Relaxed structures from a DFT study of CH3CNHCH2 adsorbed on Ru(0001)

They can include metastable forms and reference structures, such as a clean host or a free molecule. Learned potentials proposed many of the starting structures, and made any amorphous part.

A slab (C3H6NRu64), relaxed in rev-vdW-DF2 with the first 32 atoms held:
74
Lattice="10.8425 0 0 -5.4212 9.3898 0 0 0 22.5" pbc="T T F"
Ru 0 1.565 6
Ru 2.711 1.565 6
Ru 5.421 1.565 6
Ru 8.132 1.565 6
Ru -1.355 3.912 6
Ru 1.355 3.912 6
Ru 4.066 3.912 6
Ru 6.777 3.912 6
Ru -2.711 6.26 6
Ru 0 6.26 6
Ru 2.711 6.26 6
Ru 5.421 6.26 6
Ru -4.066 8.607 6
Ru -1.355 8.607 6
Ru 1.355 8.607 6
Ru 4.066 8.607 6
Ru 1.355 0.783 8.138
Ru 4.066 0.783 8.138
Ru 6.777 0.783 8.138
Ru 9.487 0.783 8.138
Ru 0 3.13 8.138
Ru 2.711 3.13 8.138
Ru 5.421 3.13 8.138
Ru 8.132 3.13 8.138
Ru -1.355 5.477 8.138
Ru 1.355 5.477 8.138
Ru 4.066 5.477 8.138
Ru 6.777 5.477 8.138
Ru -2.711 7.825 8.138
Ru 0 7.825 8.138
Ru 2.711 7.825 8.138
Ru 5.421 7.825 8.138
Ru 0.005 1.559 10.269
Ru 2.717 1.561 10.27
Ru 5.429 1.557 10.258
Ru 8.137 1.561 10.262
Ru -1.351 3.906 10.273
Ru 1.362 3.907 10.269
Ru 4.073 3.909 10.264
Ru 6.778 3.912 10.261
Ru -2.701 6.255 10.276
Ru 0.005 6.251 10.273
Ru 2.714 6.258 10.255
Ru 5.428 6.258 10.253
Ru -4.064 8.603 10.274
Ru -1.352 8.603 10.272
Ru 1.363 8.604 10.277
Ru 4.072 8.599 10.263
Ru 1.356 0.78 12.333
Ru 4.064 0.759 12.325
Ru 6.793 0.761 12.325
Ru 9.484 0.778 12.335
Ru 0.002 3.124 12.336
Ru 2.681 3.112 12.327
Ru 8.148 3.128 12.325
Ru -1.354 5.47 12.335
Ru 1.342 5.474 12.325
Ru 6.803 5.497 12.325
Ru -2.712 7.82 12.336
Ru 0.003 7.822 12.33
Ru 2.701 7.843 12.325
Ru 5.436 7.833 12.328
Ru 5.425 3.125 12.367
Ru 4.06 5.457 12.415
C 4.184 5.342 14.442
C 5.356 3.152 14.498
H 4.778 2.278 14.851
H 6.378 3.046 14.905
N 4.76 4.346 15.085
H 4.009 7.396 15.061
H 2.522 6.457 15.209
C 3.615 6.406 15.343
H 4.776 4.396 16.113
H 3.834 6.225 16.412

A slab (C3H6NRu64), relaxed in rev-vdW-DF2 with the first 32 atoms held:
74
Lattice="10.8425 0 0 -5.4212 9.3898 0 0 0 22.5" pbc="T T F"
Ru 0 1.565 6
Ru 2.711 1.565 6
Ru 5.421 1.565 6
Ru 8.132 1.565 6
Ru -1.355 3.912 6
Ru 1.355 3.912 6
Ru 4.066 3.912 6
Ru 6.777 3.912 6
Ru -2.711 6.26 6
Ru 0 6.26 6
Ru 2.711 6.26 6
Ru 5.421 6.26 6
Ru -4.066 8.607 6
Ru -1.355 8.607 6
Ru 1.355 8.607 6
Ru 4.066 8.607 6
Ru 1.355 0.783 8.138
Ru 4.066 0.783 8.138
Ru 6.777 0.783 8.138
Ru 9.487 0.783 8.138
Ru 0 3.13 8.138
Ru 2.711 3.13 8.138
Ru 5.421 3.13 8.138
Ru 8.132 3.13 8.138
Ru -1.355 5.477 8.138
Ru 1.355 5.477 8.138
Ru 4.066 5.477 8.138
Ru 6.777 5.477 8.138
Ru -2.711 7.825 8.138
Ru 0 7.825 8.138
Ru 2.711 7.825 8.138
Ru 5.421 7.825 8.138
Ru 4.086 8.612 10.248
Ru 0.006 1.568 10.273
Ru 2.723 1.566 10.274
Ru 5.429 1.557 10.27
Ru 8.141 1.559 10.268
Ru -1.347 3.907 10.277
Ru 1.359 3.908 10.279
Ru 4.07 3.908 10.272
Ru 6.786 3.905 10.263
Ru -2.703 6.26 10.273
Ru 0.007 6.265 10.257
Ru 2.712 6.258 10.263
Ru 5.428 6.256 10.267
Ru -4.059 8.598 10.273
Ru -1.353 8.61 10.252
Ru 1.356 8.602 10.264
Ru 1.361 0.782 12.328
Ru 4.077 0.765 12.332
Ru 6.77 0.791 12.331
Ru 9.497 0.794 12.325
Ru 0.002 3.087 12.334
Ru 2.722 3.113 12.333
Ru 5.434 3.125 12.334
Ru 8.123 3.104 12.329
Ru 4.099 5.45 12.315
Ru 6.766 5.471 12.321
Ru -2.738 7.843 12.323
Ru 5.448 7.823 12.322
Ru -1.392 5.451 12.36
Ru 1.391 5.457 12.426
Ru -0.003 7.85 12.404
Ru 2.735 7.817 12.353
C 0.221 6.529 13.965
H -1.799 5.587 14.331
N 1.523 6.279 14.45
C 2.545 7.333 14.411
C -0.851 5.936 14.849
H 3.467 6.929 14.857
H 2.203 8.218 14.97
H 1.601 5.595 15.214
H -0.488 5.073 15.433
H -1.233 6.719 15.527

A slab (C3H6NRu64), relaxed in rev-vdW-DF2 with the first 32 atoms held:
74
Lattice="10.8425 0 0 -5.4212 9.3898 0 0 0 22.5" pbc="T T F"
Ru 0 1.565 6
Ru 2.711 1.565 6
Ru 5.421 1.565 6
Ru 8.132 1.565 6
Ru -1.355 3.912 6
Ru 1.355 3.912 6
Ru 4.066 3.912 6
Ru 6.777 3.912 6
Ru -2.711 6.26 6
Ru 0 6.26 6
Ru 2.711 6.26 6
Ru 5.421 6.26 6
Ru -4.066 8.607 6
Ru -1.355 8.607 6
Ru 1.355 8.607 6
Ru 4.066 8.607 6
Ru 1.355 0.783 8.138
Ru 4.066 0.783 8.138
Ru 6.777 0.783 8.138
Ru 9.487 0.783 8.138
Ru 0 3.13 8.138
Ru 2.711 3.13 8.138
Ru 5.421 3.13 8.138
Ru 8.132 3.13 8.138
Ru -1.355 5.477 8.138
Ru 1.355 5.477 8.138
Ru 4.066 5.477 8.138
Ru 6.777 5.477 8.138
Ru -2.711 7.825 8.138
Ru 0 7.825 8.138
Ru 2.711 7.825 8.138
Ru 5.421 7.825 8.138
Ru 5.413 1.565 10.249
Ru -1.347 3.912 10.25
Ru 0.005 1.568 10.27
Ru 2.732 1.554 10.278
Ru 8.147 1.573 10.265
Ru 1.348 3.911 10.276
Ru 4.056 3.913 10.254
Ru 6.791 3.912 10.263
Ru 0.004 6.248 10.276
Ru -2.701 6.255 10.271
Ru 2.72 6.261 10.268
Ru 5.428 6.253 10.271
Ru -4.056 8.604 10.27
Ru -1.35 8.614 10.26
Ru 1.353 8.582 10.259
Ru 4.071 8.604 10.269
Ru 1.361 0.777 12.335
Ru 6.801 0.764 12.315
Ru 9.53 0.758 12.325
Ru -0.008 3.122 12.331
Ru 2.665 3.146 12.326
Ru -1.366 5.474 12.335
Ru 1.361 5.487 12.332
Ru 4.066 5.481 12.33
Ru 6.772 5.485 12.332
Ru -2.693 7.849 12.338
Ru -0.009 7.785 12.33
Ru 2.717 7.812 12.326
Ru 5.428 7.822 12.335
Ru 4.087 0.797 12.448
Ru 8.1 3.09 12.425
Ru 5.375 3.175 12.361
C 5.121 1.913 13.984
N 6.478 1.424 14.29
C 7.533 2.462 14.417
H 8.401 2.013 14.923
H 6.508 0.699 15.022
H 3.318 2.57 15.011
H 7.164 3.332 14.983
C 4.323 2.188 15.241
H 4.204 1.268 15.844
H 4.84 2.94 15.866

A slab (C3H6NRu64), relaxed in rev-vdW-DF2 with the first 32 atoms held:
74
Lattice="10.8425 0 0 -5.4212 9.3898 0 0 0 22.5" pbc="T T F"
Ru 0 1.565 6
Ru 2.711 1.565 6
Ru 5.421 1.565 6
Ru 8.132 1.565 6
Ru -1.355 3.912 6
Ru 1.355 3.912 6
Ru 4.066 3.912 6
Ru 6.777 3.912 6
Ru -2.711 6.26 6
Ru 0 6.26 6
Ru 2.711 6.26 6
Ru 5.421 6.26 6
Ru -4.066 8.607 6
Ru -1.355 8.607 6
Ru 1.355 8.607 6
Ru 4.066 8.607 6
Ru 1.355 0.783 8.138
Ru 4.066 0.783 8.138
Ru 6.777 0.783 8.138
Ru 9.487 0.783 8.138
Ru 0 3.13 8.138
Ru 2.711 3.13 8.138
Ru 5.421 3.13 8.138
Ru 8.132 3.13 8.138
Ru -1.355 5.477 8.138
Ru 1.355 5.477 8.138
Ru 4.066 5.477 8.138
Ru 6.777 5.477 8.138
Ru -2.711 7.825 8.138
Ru 0 7.825 8.138
Ru 2.711 7.825 8.138
Ru 5.421 7.825 8.138
Ru 4.086 3.916 10.249
Ru 0.017 1.557 10.257
Ru 2.711 1.558 10.262
Ru 5.429 1.563 10.268
Ru 8.138 1.564 10.279
Ru -1.35 3.907 10.278
Ru 1.361 3.904 10.263
Ru 6.789 3.905 10.274
Ru -2.697 6.256 10.275
Ru 0.005 6.254 10.271
Ru 2.718 6.257 10.268
Ru 5.424 6.258 10.271
Ru -4.058 8.596 10.253
Ru -1.352 8.606 10.27
Ru 1.361 8.607 10.262
Ru 4.075 8.603 10.273
Ru 4.07 0.767 12.327
Ru 6.757 0.783 12.329
Ru 5.438 3.126 12.324
Ru 8.103 3.146 12.332
Ru -1.36 5.488 12.334
Ru 1.354 5.516 12.317
Ru 4.083 5.497 12.322
Ru 6.781 5.478 12.328
Ru -2.716 7.838 12.331
Ru 0.004 7.837 12.333
Ru 2.702 7.813 12.322
Ru 5.428 7.783 12.323
Ru 1.381 0.763 12.404
Ru 9.448 0.759 12.361
Ru 2.721 3.147 12.354
Ru 0.002 3.168 12.428
C 0.349 1.617 13.965
H 9.372 0.331 14.331
C 2.206 3.228 14.411
N 0.783 2.869 14.451
C 10.142 0.986 14.848
H 2.318 4.226 14.859
H 2.802 2.487 14.968
H 0.229 3.278 15.215
H 9.569 1.731 15.428
H 10.627 0.269 15.533

A slab (C3H6NRu64), relaxed in rev-vdW-DF2 with the first 32 atoms held:
74
Lattice="10.8425 0 0 -5.4212 9.3898 0 0 0 22.5" pbc="T T F"
Ru 0 1.565 6
Ru 2.711 1.565 6
Ru 5.421 1.565 6
Ru 8.132 1.565 6
Ru -1.355 3.912 6
Ru 1.355 3.912 6
Ru 4.066 3.912 6
Ru 6.777 3.912 6
Ru -2.711 6.26 6
Ru 0 6.26 6
Ru 2.711 6.26 6
Ru 5.421 6.26 6
Ru -4.066 8.607 6
Ru -1.355 8.607 6
Ru 1.355 8.607 6
Ru 4.066 8.607 6
Ru 1.355 0.783 8.138
Ru 4.066 0.783 8.138
Ru 6.777 0.783 8.138
Ru 9.487 0.783 8.138
Ru 0 3.13 8.138
Ru 2.711 3.13 8.138
Ru 5.421 3.13 8.138
Ru 8.132 3.13 8.138
Ru -1.355 5.477 8.138
Ru 1.355 5.477 8.138
Ru 4.066 5.477 8.138
Ru 6.777 5.477 8.138
Ru -2.711 7.825 8.138
Ru 0 7.825 8.138
Ru 2.711 7.825 8.138
Ru 5.421 7.825 8.138
Ru 0.004 1.563 10.27
Ru 2.727 1.554 10.273
Ru 5.423 1.557 10.257
Ru 8.14 1.562 10.255
Ru -1.348 3.907 10.278
Ru 1.346 3.913 10.274
Ru 4.07 3.916 10.259
Ru 6.777 3.915 10.26
Ru -2.706 6.256 10.27
Ru 0.002 6.25 10.276
Ru 2.717 6.258 10.271
Ru 5.428 6.253 10.266
Ru -4.053 8.601 10.267
Ru -1.354 8.609 10.25
Ru 1.357 8.601 10.271
Ru 4.07 8.606 10.262
Ru 1.357 0.769 12.327
Ru 9.527 0.776 12.322
Ru 0.007 3.123 12.335
Ru 2.674 3.148 12.318
Ru -1.365 5.47 12.33
Ru 1.352 5.493 12.333
Ru 4.072 5.489 12.329
Ru 6.765 5.48 12.331
Ru -2.696 7.843 12.334
Ru 0.001 7.792 12.321
Ru 2.723 7.8 12.328
Ru 5.425 7.822 12.327
Ru 4.048 0.818 12.42
Ru 6.808 0.752 12.431
Ru 8.147 3.137 12.36
Ru 5.373 3.157 12.373
C 4.946 1.945 14.007
C 7.477 1.714 14.265
N 6.147 1.188 14.373
H 7.523 2.818 14.443
H 8.204 1.161 14.869
H 6.02 0.402 15.023
H 3.203 2.832 14.95
C 4.138 2.321 15.231
H 3.861 1.427 15.822
H 4.714 3.003 15.883
